Relaxed structures: Pm-3m SrTiO3(100) on P63mc InN(10-10)

4 cells of SrTiO3(100) on 3 of InN(10-10), with [011] along [0001]; the film is strained by +3.7% and −3.8% in the plane and +0.3% along its normal. The learned potential PET-MAD placed the film on the substrate, for up to three pairs of terminations. DFT then relaxed up to 6 Å on each side of the interface, with the rest of the substrate held and the rest of the film rigid, and the same atoms of each slab alone.

The strained slab of Pm-3m SrTiO3(100) alone (60 O, 20 Sr and 20 Ti atoms), relaxed in r2SCAN+rVV10:
100
Lattice="0 5.723 0 -10.6212 0 0 0 0 30.72" pbc="T T F"
O -9.299 2.493 6.582
O -6.636 2.483 6.595
O -3.988 2.494 6.583
O -1.326 2.482 6.595
O -6.65 5.344 6.593
O -1.339 5.344 6.594
O -9.298 5.355 6.582
O -3.987 5.355 6.581
Ti -7.974 1.234 6.673
Ti -2.664 1.234 6.673
Ti -5.312 4.096 6.673
Ti -0.002 4.095 6.673
Sr -5.322 1.195 8.412
Sr -0.012 1.193 8.411
Sr -7.965 4.055 8.411
Sr -2.654 4.056 8.411
O -7.981 1.088 8.52
O -2.671 1.088 8.52
O -10.616 3.951 8.52
O -5.306 3.952 8.52
Ti -7.979 1.218 10.491
Ti -2.668 1.218 10.491
O -9.421 2.396 10.484
O -4.11 2.396 10.484
O -6.752 2.632 10.472
O -1.441 2.632 10.472
Ti -5.31 4.08 10.491
Ti 0.001 4.08 10.491
O -9.176 5.257 10.484
O -3.865 5.257 10.485
O -6.534 5.494 10.473
O -1.224 5.494 10.472
O -7.971 1.123 12.426
Sr -5.316 1.123 12.426
O -2.661 1.123 12.426
Sr -0.005 1.123 12.426
Sr -7.971 3.985 12.426
O -5.316 3.985 12.426
Sr -2.661 3.985 12.426
O -0.005 3.985 12.426
Ti -7.971 1.123 14.383
Ti -2.661 1.123 14.383
O -9.299 2.554 14.383
O -6.644 2.554 14.383
O -3.988 2.554 14.383
O -1.333 2.554 14.383
Ti -5.316 3.985 14.383
Ti -0.005 3.985 14.383
O -9.299 5.416 14.383
O -6.644 5.416 14.383
O -3.988 5.416 14.383
O -1.333 5.416 14.383
O -7.971 1.123 16.34
Sr -5.316 1.123 16.34
O -2.661 1.123 16.34
Sr -0.005 1.123 16.34
Sr -7.971 3.985 16.34
O -5.316 3.985 16.34
Sr -2.661 3.985 16.34
O -0.005 3.985 16.34
Ti -7.971 1.123 18.297
Ti -2.661 1.123 18.297
O -9.299 2.554 18.297
O -6.644 2.554 18.297
O -3.988 2.554 18.297
O -1.333 2.554 18.297
Ti -5.316 3.985 18.297
Ti -0.005 3.985 18.297
O -9.299 5.416 18.297
O -6.644 5.416 18.297
O -3.988 5.416 18.297
O -1.333 5.416 18.297
O -7.971 1.118 20.233
Sr -5.314 1.132 20.193
O -2.661 1.118 20.233
Sr -0.004 1.132 20.193
Sr -7.969 3.994 20.193
O -5.316 3.98 20.233
Sr -2.659 3.994 20.193
O -0.005 3.98 20.233
Ti -7.967 1.136 22.242
Ti -2.657 1.136 22.242
O -9.301 2.551 22.199
O -6.644 2.55 22.199
O -3.99 2.551 22.199
O -1.333 2.55 22.199
Ti -5.312 3.997 22.242
Ti -0.001 3.997 22.242
O -9.299 5.412 22.199
O -6.645 5.413 22.199
O -3.988 5.412 22.199
O -1.335 5.413 22.199
Sr -5.313 1.139 23.942
Sr -0.002 1.139 23.942
Sr -7.968 4.001 23.942
Sr -2.657 4.001 23.942
O -7.972 1.113 24.146
O -2.662 1.113 24.146
O -5.317 3.974 24.146
O -0.006 3.974 24.146

The interface (48 In, 48 N, 60 O, 20 Sr and 20 Ti atoms), relaxed in r2SCAN+rVV10:
196
Lattice="0 5.723 0 -10.6212 0 0 0 0 56" pbc="T T F"
N -8.852 3.538 6.847
N -5.312 3.538 6.847
N -1.771 3.538 6.847
In -8.853 5.551 7.135
In -5.313 5.551 7.135
In -1.772 5.551 7.135
In -7.081 2.881 7.778
In -3.54 2.881 7.778
In 0 2.881 7.778
N -7.083 0.724 7.861
N -3.542 0.724 7.861
N -0.002 0.724 7.861
N -7.081 3.559 9.895
N -3.541 3.559 9.895
N -0.001 3.559 9.895
In -7.082 5.714 9.963
In -3.542 5.714 9.963
In -0.001 5.714 9.963
N -8.852 0.715 10.923
N -5.312 0.715 10.923
N -1.772 0.715 10.923
In -8.851 2.888 10.912
In -5.311 2.888 10.912
In -1.771 2.888 10.912
In -8.851 0.011 12.968
In -5.311 0.011 12.968
In -1.77 0.011 12.968
N -8.851 3.566 12.968
N -5.311 3.566 12.968
N -1.77 3.566 12.968
N -7.081 0.705 13.99
N -3.54 0.705 13.99
N 0 0.705 13.99
In -7.081 2.872 13.99
In -3.54 2.872 13.99
In 0 2.872 13.99
In -7.081 0.011 16.034
In -3.54 0.011 16.034
In 0 0.011 16.034
N -7.081 3.566 16.034
N -3.54 3.566 16.034
N 0 3.566 16.034
N -8.851 0.705 17.056
N -5.311 0.705 17.056
N -1.77 0.705 17.056
In -8.851 2.872 17.056
In -5.311 2.872 17.056
In -1.77 2.872 17.056
In -8.851 0.011 19.1
In -5.311 0.011 19.1
In -1.77 0.011 19.1
N -8.851 3.566 19.1
N -5.311 3.566 19.1
N -1.77 3.566 19.1
N -7.081 0.705 20.122
N -3.54 0.705 20.122
N 0 0.705 20.122
In -7.081 2.872 20.122
In -3.54 2.872 20.122
In 0 2.872 20.122
In -7.081 0.011 22.166
In -3.54 0.011 22.166
In 0 0.011 22.166
N -7.081 3.566 22.166
N -3.54 3.566 22.166
N 0 3.566 22.166
N -8.851 0.705 23.188
N -5.311 0.705 23.188
N -1.77 0.705 23.188
In -8.851 2.872 23.188
In -5.311 2.872 23.188
In -1.77 2.872 23.188
In -8.905 0.016 25.25
In -5.306 0.024 25.218
N -8.945 3.567 25.237
N -5.306 3.576 25.232
N -1.669 3.566 25.238
In -1.711 0.016 25.251
In -7.149 2.873 26.113
In -3.463 2.872 26.117
N -7.093 0.721 26.175
N -3.522 0.72 26.181
N -10.618 0.653 26.381
In -10.617 2.824 26.425
In -7.072 0.069 28.245
N -7.156 3.64 28.167
N -3.452 3.637 28.174
In -3.541 0.067 28.253
In -10.614 5.645 28.526
In -5.306 2.821 28.62
N -10.613 3.445 28.574
N -5.308 0.853 29.203
In -8.681 2.696 29.343
In -1.92 2.693 29.345
N -8.786 0.595 29.355
N -1.822 0.592 29.355
O -8.042 2.839 31.446
O -2.534 2.837 31.453
O -10.597 5.137 31.735
O -5.278 5.051 31.703
Sr -7.982 5.436 31.653
Sr -2.587 5.433 31.661
Sr -5.282 2.534 31.822
Sr -10.597 2.602 31.926
O -6.627 1.086 33.414
O -3.942 1.089 33.42
O -9.255 1.092 33.492
O -1.313 1.09 33.495
Ti -10.594 5.42 33.53
Ti -5.284 5.394 33.471
Ti -7.941 2.591 33.609
Ti -2.628 2.591 33.612
O -9.265 3.917 33.724
O -6.61 3.894 33.68
O -3.954 3.897 33.686
O -1.298 3.914 33.725
O -7.925 2.408 35.518
O -2.64 2.407 35.52
Sr -7.932 5.42 35.543
O -5.285 5.443 35.539
Sr -2.634 5.42 35.544
Sr -10.594 2.511 35.593
Sr -5.283 2.51 35.574
O -10.593 5.447 35.563
O -9.266 1.08 37.481
O -6.61 1.08 37.481
O -3.955 1.08 37.481
O -1.3 1.08 37.481
Ti -7.938 2.511 37.481
Ti -2.627 2.511 37.481
O -9.266 3.942 37.481
O -6.61 3.942 37.481
O -3.955 3.942 37.481
O -1.3 3.942 37.481
Ti -10.593 5.372 37.481
Ti -5.283 5.372 37.481
Sr -10.593 2.511 39.438
O -7.938 2.511 39.438
Sr -5.283 2.511 39.438
O -2.627 2.511 39.438
O -10.593 5.372 39.438
Sr -7.938 5.372 39.438
O -5.283 5.372 39.438
Sr -2.627 5.372 39.438
O -9.266 1.08 41.395
O -6.61 1.08 41.395
O -3.955 1.08 41.395
O -1.3 1.08 41.395
Ti -7.938 2.511 41.395
Ti -2.627 2.511 41.395
O -9.266 3.942 41.395
O -6.61 3.942 41.395
O -3.955 3.942 41.395
O -1.3 3.942 41.395
Ti -10.593 5.372 41.395
Ti -5.283 5.372 41.395
Sr -10.593 2.511 43.352
O -7.938 2.511 43.352
Sr -5.283 2.511 43.352
O -2.627 2.511 43.352
O -10.593 5.372 43.352
Sr -7.938 5.372 43.352
O -5.283 5.372 43.352
Sr -2.627 5.372 43.352
O -9.255 1.082 45.293
O -6.601 1.078 45.291
O -3.944 1.082 45.293
O -1.291 1.078 45.291
Ti -7.956 2.507 45.273
Ti -2.645 2.507 45.273
O -9.257 3.939 45.291
O -6.6 3.943 45.293
O -3.946 3.939 45.291
O -1.289 3.943 45.293
Ti -10.611 5.369 45.273
Ti -5.301 5.369 45.273
O -7.923 2.513 47.243
O -2.612 2.513 47.243
O -10.578 5.374 47.243
O -5.268 5.374 47.243
Sr -10.61 2.507 47.343
Sr -5.299 2.507 47.343
Sr -7.954 5.369 47.343
Sr -2.644 5.369 47.343
Ti -7.992 2.485 49.085
Ti -2.682 2.485 49.085
Ti -5.337 5.347 49.085
Ti -0.026 5.347 49.085
O -9.22 1.112 49.178
O -6.563 1.085 49.17
O -3.909 1.112 49.178
O -1.253 1.085 49.17
O -9.219 3.946 49.17
O -3.908 3.946 49.17
O -6.565 3.974 49.178
O -1.254 3.974 49.178

The strained slab of Pm-3m SrTiO3(100) alone (60 O, 20 Sr and 20 Ti atoms), relaxed in r2SCAN+rVV10:
100
Lattice="0 5.723 0 -10.6212 0 0 0 0 30.72" pbc="T T F"
O -7.928 2.523 6.581
O -2.617 2.523 6.581
O -10.584 5.311 6.581
O -5.273 5.311 6.581
Sr -10.583 2.533 6.787
Sr -5.272 2.533 6.788
Sr -7.928 5.354 6.789
Sr -2.617 5.354 6.789
O -9.258 1.065 8.515
O -6.603 1.06 8.515
O -3.947 1.065 8.515
O -1.293 1.06 8.515
Ti -7.927 2.509 8.488
Ti -2.616 2.509 8.489
O -9.253 3.927 8.549
O -6.598 3.922 8.549
O -3.942 3.927 8.549
O -1.287 3.922 8.549
Ti -10.583 5.37 8.489
Ti -5.272 5.37 8.489
Sr -10.583 2.497 10.537
O -7.928 2.479 10.494
Sr -5.272 2.497 10.538
O -2.618 2.479 10.493
O -10.584 5.366 10.493
Sr -7.928 5.363 10.537
O -5.273 5.366 10.493
Sr -2.617 5.363 10.537
O -9.256 1.063 12.437
O -6.6 1.063 12.437
O -3.945 1.063 12.437
O -1.29 1.063 12.437
Ti -7.928 2.494 12.437
Ti -2.617 2.494 12.437
O -9.256 3.924 12.437
O -6.6 3.924 12.437
O -3.945 3.924 12.437
O -1.29 3.924 12.437
Ti -10.583 5.355 12.437
Ti -5.273 5.355 12.437
Sr -10.583 2.494 14.394
O -7.928 2.494 14.394
Sr -5.273 2.494 14.394
O -2.617 2.494 14.394
O -10.583 5.355 14.394
Sr -7.928 5.355 14.394
O -5.273 5.355 14.394
Sr -2.617 5.355 14.394
O -9.256 1.063 16.351
O -6.6 1.063 16.351
O -3.945 1.063 16.351
O -1.29 1.063 16.351
Ti -7.928 2.494 16.351
Ti -2.617 2.494 16.351
O -9.256 3.924 16.351
O -6.6 3.924 16.351
O -3.945 3.924 16.351
O -1.29 3.924 16.351
Ti -10.583 5.355 16.351
Ti -5.273 5.355 16.351
Sr -10.583 2.494 18.308
O -7.928 2.494 18.308
Sr -5.273 2.494 18.308
O -2.617 2.494 18.308
O -10.583 5.355 18.308
Sr -7.928 5.355 18.308
O -5.273 5.355 18.308
Sr -2.617 5.355 18.308
O -9.245 1.064 20.249
O -6.592 1.06 20.246
O -3.934 1.064 20.249
O -1.281 1.06 20.246
Ti -7.946 2.49 20.229
Ti -2.635 2.49 20.229
O -9.247 3.922 20.246
O -6.59 3.926 20.249
O -3.936 3.922 20.246
O -1.279 3.926 20.249
Ti -10.601 5.351 20.229
Ti -5.291 5.351 20.229
O -7.913 2.495 22.199
O -2.602 2.495 22.199
O -10.568 5.357 22.199
O -5.258 5.357 22.199
Sr -10.6 2.49 22.298
Sr -5.289 2.49 22.298
Sr -7.944 5.352 22.298
Sr -2.634 5.352 22.298
Ti -7.982 2.468 24.04
Ti -2.672 2.468 24.04
Ti -5.327 5.33 24.04
Ti -0.016 5.33 24.04
O -9.21 1.095 24.134
O -6.553 1.068 24.126
O -3.899 1.095 24.134
O -1.243 1.068 24.126
O -9.209 3.929 24.126
O -3.898 3.929 24.126
O -6.555 3.956 24.134
O -1.244 3.956 24.134
